Relaxed surfaces of Ag3NbTe2Se2 (Cmm2)

Miller indices refer to the conventional cell with roughly a = 8.7 Å, b = 9.3 Å, c = 6.3 Å. A slab's termination, or an adsorbate's site, needn't be the most stable one. Unless it was free, the lattice is the bulk crystal's, which may come from another functional.

A (110) slab (12 Ag, 4 Nb, 8 Se and 8 Te atoms), relaxed in r2SCAN+rVV10:
32
Lattice="8.8044 0 0 0.0362 8.8043 0 0 0 27.2369" pbc="T T F"
Ag 6.516 2.127 7.654
Te 4.265 6.605 8.761
Te 0.041 2.197 8.906
Se 0.294 6.595 9.018
Se 4.517 2.192 9.196
Ag 4.456 4.514 10.488
Ag 8.815 4.465 10.483
Nb 2.223 6.616 10.474
Ag 4.502 8.703 10.498
Ag 8.803 8.752 10.464
Nb 6.612 2.216 10.558
Se 6.646 4.259 11.909
Se 2.25 8.668 11.863
Te 6.641 0.033 12.149
Te 2.244 4.406 12.095
Ag 2.359 6.706 13.582
Ag 6.759 2.319 13.655
Te 0.255 2.425 15.142
Te 4.646 6.814 15.088
Se 0.42 6.826 15.328
Se 4.797 2.436 15.374
Ag 0.138 0.213 16.749
Ag 4.752 0.185 16.739
Nb 2.463 6.852 16.679
Nb 6.849 2.455 16.763
Ag 0.204 4.658 16.754
Ag 4.722 4.688 16.773
Se 2.459 0.142 18.041
Se 6.878 4.384 18.219
Te 2.473 4.619 18.33
Te 6.852 0.412 18.475
Ag 2.552 6.948 19.582

A (110) slab with H added as an adsorbate (12 Ag, 1 H, 4 Nb, 8 Se and 8 Te atoms, net moment 1 μB), relaxed in r2SCAN+rVV10 with the first 17 atoms held:
33
Lattice="8.8044 0 0 0.0362 8.8043 0 0 0 27.2369" pbc="T T F"
Ag 6.516 2.127 6.404
Te 4.265 6.605 7.511
Te 0.041 2.197 7.656
Se 0.294 6.595 7.768
Se 4.517 2.192 7.946
Ag 4.456 4.514 9.238
Ag 8.815 4.465 9.233
Nb 2.223 6.616 9.224
Ag 4.502 8.703 9.248
Ag 8.803 8.752 9.214
Nb 6.612 2.216 9.308
Se 2.25 8.668 10.613
Se 6.646 4.259 10.659
Te 2.244 4.406 10.845
Te 6.641 0.033 10.899
Ag 2.359 6.706 12.332
Ag 6.759 2.319 12.405
Te 4.656 6.818 13.823
Te 0.26 2.395 13.913
Se 4.793 2.384 14.134
Se 0.404 6.857 14.065
Nb 2.462 6.825 15.399
Ag 4.765 0.142 15.549
Nb 6.846 2.435 15.522
Ag 0.185 4.666 15.458
Ag 4.708 4.657 15.475
Ag 0.162 0.205 15.574
Se 6.862 4.399 16.925
Se 2.514 8.798 16.869
Te 2.457 4.635 17.019
Te 6.86 0.434 17.273
Ag 2.646 6.877 18.518
H 2.756 5.917 19.835

A (110) slab with H added as an adsorbate (12 Ag, 1 H, 4 Nb, 8 Se and 8 Te atoms, net moment 1 μB), relaxed in r2SCAN+rVV10 with the first 17 atoms held:
33
Lattice="8.8044 0 0 0.0362 8.8043 0 0 0 27.2369" pbc="T T F"
Ag 6.516 2.127 6.404
Te 4.265 6.605 7.511
Te 0.041 2.197 7.656
Se 0.294 6.595 7.768
Se 4.517 2.192 7.946
Ag 4.456 4.514 9.238
Ag 8.815 4.465 9.233
Nb 2.223 6.616 9.224
Ag 4.502 8.703 9.248
Ag 8.803 8.752 9.214
Nb 6.612 2.216 9.308
Se 2.25 8.668 10.613
Se 6.646 4.259 10.659
Te 2.244 4.406 10.845
Te 6.641 0.033 10.899
Ag 2.359 6.706 12.332
Ag 6.759 2.319 12.405
Te 0.276 2.339 13.876
Te 4.641 6.801 13.9
Se 4.778 2.347 14.12
Se 0.425 6.805 14.133
Nb 6.853 2.483 15.439
Ag 0.335 4.557 15.478
Ag 4.585 4.579 15.476
Nb 2.46 6.86 15.489
Ag 4.831 0.12 15.641
Ag 0.065 0.174 15.607
H 6.908 5.724 16.33
Se 2.452 0.165 16.814
Se 6.855 4.443 17.093
Te 2.47 4.639 17.188
Te 6.866 0.618 17.408
Ag 2.523 6.998 18.39

A (110) slab with H added as an adsorbate (12 Ag, 1 H, 4 Nb, 8 Se and 8 Te atoms, net moment 1 μB), relaxed in r2SCAN+rVV10 with the first 17 atoms held:
33
Lattice="8.8044 0 0 0.0362 8.8043 0 0 0 27.2369" pbc="T T F"
Ag 6.516 2.127 6.404
Te 4.265 6.605 7.511
Te 0.041 2.197 7.656
Se 0.294 6.595 7.768
Se 4.517 2.192 7.946
Ag 4.456 4.514 9.238
Ag 8.815 4.465 9.233
Nb 2.223 6.616 9.224
Ag 4.502 8.703 9.248
Ag 8.803 8.752 9.214
Nb 6.612 2.216 9.308
Se 2.25 8.668 10.613
Se 6.646 4.259 10.659
Te 2.244 4.406 10.845
Te 6.641 0.033 10.899
Ag 2.359 6.706 12.332
Ag 6.759 2.319 12.405
Te 0.278 2.516 13.865
Te 4.629 6.85 13.908
Se 4.783 2.532 14.121
Se 0.415 6.84 14.118
Ag 0.244 0.293 15.45
Ag 4.598 0.304 15.468
Nb 6.848 2.412 15.457
Nb 2.444 6.856 15.485
Ag 0.133 4.693 15.595
Ag 4.806 4.765 15.672
H 7.005 7.635 16.465
Se 2.427 0.128 16.904
Se 6.895 4.21 17.14
Te 2.464 4.603 17.098
Te 6.798 0.314 17.269
Ag 2.599 6.897 18.398

A (110) slab with H added as an adsorbate (12 Ag, 1 H, 4 Nb, 8 Se and 8 Te atoms, net moment 1 μB), relaxed in r2SCAN+rVV10 with the first 17 atoms held:
33
Lattice="8.8044 0 0 0.0362 8.8043 0 0 0 27.2369" pbc="T T F"
Ag 6.516 2.127 6.404
Te 4.265 6.605 7.511
Te 0.041 2.197 7.656
Se 0.294 6.595 7.768
Se 4.517 2.192 7.946
Ag 4.456 4.514 9.238
Ag 8.815 4.465 9.233
Nb 2.223 6.616 9.224
Ag 4.502 8.703 9.248
Ag 8.803 8.752 9.214
Nb 6.612 2.216 9.308
Se 2.25 8.668 10.613
Se 6.646 4.259 10.659
Te 2.244 4.406 10.845
Te 6.641 0.033 10.899
Ag 2.359 6.706 12.332
Ag 6.759 2.319 12.405
Te 4.647 6.823 13.825
Te 0.246 2.466 13.924
Se 0.428 6.855 14.078
Se 4.816 2.48 14.167
Nb 2.472 6.868 15.432
Ag 0.191 0.239 15.498
Ag 4.726 0.2 15.451
Ag 0.191 4.712 15.526
Nb 6.852 2.455 15.576
Ag 4.745 4.747 15.565
Se 2.481 0.157 16.809
Se 6.888 4.486 17.007
Te 2.474 4.637 17.08
Te 6.853 0.135 17.174
H 6.801 2.109 17.373
Ag 2.621 6.955 18.339
